Relaxed surfaces of Zr2CN (P63/mmc)

Miller indices refer to the conventional cell with roughly a = 3.2 Å, c = 11.1 Å. A slab's termination, or an adsorbate's site, needn't be the most stable one. Unless it was free, the lattice is the bulk crystal's, which may come from another functional.

A (10-10) slab (8 C, 8 N and 16 Zr atoms), relaxed in r2SCAN:
32
Lattice="3.2601 0 0 0 11.1696 0 0 0 27.2346" pbc="T T F"
N 1.63 8.377 7.88
Zr 0 6.972 8.529
Zr 0 9.783 8.529
C 1.63 5.627 9.395
C 1.63 11.128 9.395
N 0 8.377 10.315
Zr 0 1.227 10.39
Zr 0 4.358 10.39
N 1.63 2.792 11.08
Zr 1.63 6.925 11.344
Zr 1.63 9.829 11.344
C 0 0.007 12.189
C 0 5.578 12.189
Zr 1.63 1.32 13.154
Zr 1.63 4.264 13.154
N 1.63 8.377 13.151
N 0 2.792 14.083
Zr 0 6.905 14.08
Zr 0 9.849 14.08
C 1.63 5.592 15.046
C 1.63 11.163 15.046
Zr 0 1.34 15.891
Zr 0 4.245 15.891
N 0 8.377 16.154
Zr 1.63 6.812 16.845
Zr 1.63 9.943 16.845
N 1.63 2.792 16.919
C 0 0.042 17.84
C 0 5.543 17.84
Zr 1.63 1.387 18.705
Zr 1.63 4.198 18.705
N 0 2.792 19.354

A (10-12) slab (10 C, 10 N and 20 Zr atoms), relaxed in r2SCAN:
40
Lattice="3.2601 0 0 0 12.5158 0 0 0 27.9539" pbc="T T F"
Zr 0 7.459 7.616
N 0 5.701 8.616
Zr 1.63 3.932 8.797
C 1.63 8.441 8.753
C 0 2.43 8.935
Zr 1.63 0.618 9.289
N 0 11.733 9.527
Zr 0 9.508 10.087
Zr 1.63 6.561 10.159
N 1.63 4.409 10.936
Zr 0 2.69 11.255
C 1.63 1.102 11.43
C 0 7.468 11.415
Zr 0 11.971 11.742
N 1.63 10.297 11.81
Zr 0 5.339 12.627
Zr 1.63 8.229 12.816
N 0 3.206 13.53
Zr 1.63 1.481 13.72
C 1.63 6.147 13.977
C 0 12.405 13.977
Zr 1.63 10.812 14.234
N 0 9.087 14.424
Zr 1.63 4.065 15.138
Zr 0 6.954 15.326
N 1.63 1.996 16.144
Zr 0 0.323 16.212
C 0 4.825 16.539
C 1.63 11.191 16.524
Zr 0 9.604 16.699
N 1.63 7.885 17.018
Zr 1.63 5.732 17.795
Zr 0 2.786 17.866
N 0 0.56 18.427
Zr 1.63 11.676 18.665
C 0 9.864 19.019
C 1.63 3.853 19.201
Zr 1.63 8.361 19.157
N 0 6.592 19.338
Zr 0 4.834 20.338

A (10-11) slab (8 C, 8 N and 16 Zr atoms), relaxed in r2SCAN with the first 13 atoms held:
32
Lattice="3.2601 0 0 1.6301 11.5209 0 0 0 26.958" pbc="T T F"
C 3.26 9.445 11.474
N 1.63 6.507 11.702
Zr 3.26 4.854 12.255
Zr 1.63 10.499 12.711
C 1.63 3.339 12.843
Zr 3.26 7.7 12.975
Zr 3.26 1.824 13.431
N 1.63 0.17 13.984
C 1.63 8.753 14.212
N 3.26 5.815 14.44
Zr 1.63 4.162 14.992
Zr 3.26 9.807 15.449
C 3.26 2.647 15.58
Zr 3.26 8.765 7.728
C 1.63 9.931 8.648
N 3.26 7.211 9.065
Zr 1.63 5.557 9.617
Zr 3.26 11.045 9.966
C 3.26 4.091 10.057
Zr 1.63 8.348 10.36
Zr 1.63 2.568 10.751
N 3.26 0.894 10.97
Zr 1.63 6.972 15.905
Zr 1.63 1.158 16.117
N 1.63 11.035 16.772
N 1.63 4.919 17.02
C 3.26 8.15 17.022
Zr 3.26 3.597 17.592
Zr 1.63 9.285 18.194
C 1.63 1.978 18.294
Zr 3.26 0.523 18.827
N 3.26 10.468 19.142

A (20-21) slab (16 C, 16 N and 32 Zr atoms), relaxed in r2SCAN with the first 28 atoms held:
64
Lattice="3.2601 0 0 1.6301 22.5168 0 0 0 28.1211" pbc="T T F"
Zr 1.63 20.259 11.702
N 1.63 7.485 11.984
C 3.26 15.914 12.101
N 3.26 1.826 12.218
Zr 1.63 11.57 12.501
Zr 3.26 5.911 12.734
C 3.26 21.455 12.801
Zr 1.63 14.482 12.869
Zr 3.26 8.823 13.102
N 1.63 18.566 13.385
C 1.63 4.479 13.502
N 3.26 12.908 13.618
Zr 3.26 0.134 13.901
Zr 3.26 16.992 14.135
C 1.63 10.019 14.202
Zr 3.26 3.046 14.269
Zr 3.26 19.904 14.503
N 3.26 7.131 14.786
C 1.63 15.56 14.902
N 1.63 1.472 15.019
Zr 3.26 11.216 15.302
Zr 1.63 5.557 15.535
C 1.63 21.101 15.603
Zr 3.26 14.128 15.67
Zr 1.63 8.469 15.903
N 3.26 18.212 16.186
C 3.26 4.125 16.303
N 1.63 12.554 16.419
Zr 3.26 9.237 7.777
N 1.63 19.269 8.148
C 1.63 10.51 8.55
Zr 3.26 17.775 8.637
Zr 3.26 20.584 8.941
N 3.26 7.868 9.297
C 1.63 16.331 9.316
Zr 3.26 11.788 9.712
Zr 1.63 6.289 10.041
C 1.63 21.805 9.996
Zr 3.26 14.925 10.132
Zr 1.63 9.156 10.444
N 1.63 13.269 10.531
N 3.26 18.944 10.56
C 3.26 4.87 10.654
Zr 1.63 0.402 11.179
C 3.26 10.412 11.411
Zr 1.63 17.358 11.422
Zr 1.63 3.471 11.539
Zr 3.26 22.344 16.62
Zr 1.63 16.567 16.839
Zr 1.63 2.725 17.03
C 3.26 9.717 17.011
Zr 1.63 19.673 17.24
N 1.63 6.497 17.467
C 3.26 15.187 17.708
N 3.26 1.148 17.828
Zr 1.63 10.919 18.051
Zr 3.26 5.311 18.193
Zr 1.63 13.729 18.401
C 3.26 20.811 18.383
N 3.26 12.247 18.859
C 1.63 3.748 19.078
Zr 1.63 22.071 19.413
Zr 3.26 2.373 19.787
N 1.63 0.845 20.246

A (20-23) slab (16 C, 16 N and 32 Zr atoms), relaxed in r2SCAN with the first 30 atoms held:
64
Lattice="3.2601 0 0 1.6301 23.891 0 0 0 27.0195" pbc="T T F"
N 1.63 5.497 11.38
C 3.26 8.442 11.49
Zr 3.26 18.982 11.46
Zr 1.63 21.793 11.519
N 1.63 11.387 11.6
Zr 3.26 3.791 11.739
C 1.63 2.219 12.15
Zr 3.26 0.647 12.56
N 3.26 16.942 12.7
Zr 3.26 6.536 12.78
Zr 1.63 9.347 12.839
C 1.63 19.887 12.81
N 3.26 22.832 12.92
Zr 1.63 15.236 13.059
C 3.26 13.664 13.47
Zr 1.63 12.092 13.88
N 3.26 4.496 14.02
C 1.63 7.441 14.13
Zr 1.63 17.981 14.1
N 3.26 10.386 14.24
Zr 3.26 20.792 14.159
Zr 1.63 2.79 14.379
C 3.26 1.218 14.79
Zr 3.26 23.537 15.2
N 1.63 15.941 15.34
Zr 1.63 5.535 15.42
C 3.26 18.886 15.45
Zr 3.26 8.346 15.479
N 1.63 21.831 15.56
Zr 3.26 14.235 15.699
Zr 3.26 8.233 7.716
N 3.26 6.52 8.834
C 1.63 9.278 8.787
Zr 1.63 19.762 8.974
Zr 1.63 4.753 9.192
C 3.26 3.309 9.48
Zr 1.63 1.523 10.023
C 3.26 20.767 10.033
N 1.63 18.012 10.103
Zr 3.26 10.209 10.226
Zr 1.63 7.466 10.264
N 3.26 0.228 10.438
Zr 3.26 16.249 10.531
C 1.63 14.731 10.795
Zr 3.26 13.135 11.328
C 1.63 12.665 16.143
N 1.63 3.2 16.499
Zr 3.26 11.125 16.481
Zr 1.63 19.818 16.667
C 3.26 6.497 16.794
Zr 3.26 1.9 16.915
N 1.63 9.395 16.918
Zr 3.26 16.918 16.939
C 1.63 0.117 17.45
Zr 1.63 22.548 17.738
N 3.26 14.76 17.809
Zr 1.63 7.448 18.1
N 3.26 20.818 18.102
Zr 1.63 13.371 18.235
C 1.63 18.069 18.214
C 3.26 11.66 18.73
Zr 1.63 10.13 19.075
N 3.26 8.535 19.19
Zr 3.26 19.142 19.256
